Relaxed crystal structures

ZnNi3O4 (Pm-3m), relaxed in r2SCAN+U:
{"group": "Pm-3m", "cell": {"a": 4.204}, "sites": [["Zn", "1a", 0, 0, 0], ["Ni", "3c", 0, 0.5, 0.5], ["O", "3d", 0.5, 0, 0], ["O", "1b", 0.5, 0.5, 0.5]]}

NiSiO3 (R-3), relaxed in r2SCAN+U:
{"group": "R-3", "cell": {"a": 4.711, "c": 13.642}, "sites": [["Ni", "6c", 0, 0, 0.3559], ["Si", "6c", 0, 0, 0.1579], ["O", "18f", 0.322, 0.0329, 0.2392]]}

MgNiO2 (Imma), relaxed in r2SCAN+U:
{"group": "Imma", "cell": {"a": 4.186, "b": 4.191, "c": 16.752}, "sites": [["Ni", "4e", 0, 0.25, 0.0629], ["Ni", "4e", 0, 0.25, 0.8121], ["Mg", "4e", 0, 0.25, 0.3129], ["Mg", "4e", 0, 0.25, 0.5621], ["O", "4e", 0, 0.25, 0.1879], ["O", "4e", 0, 0.25, 0.4375], ["O", "4e", 0, 0.25, 0.687], ["O", "4e", 0, 0.25, 0.9375]]}
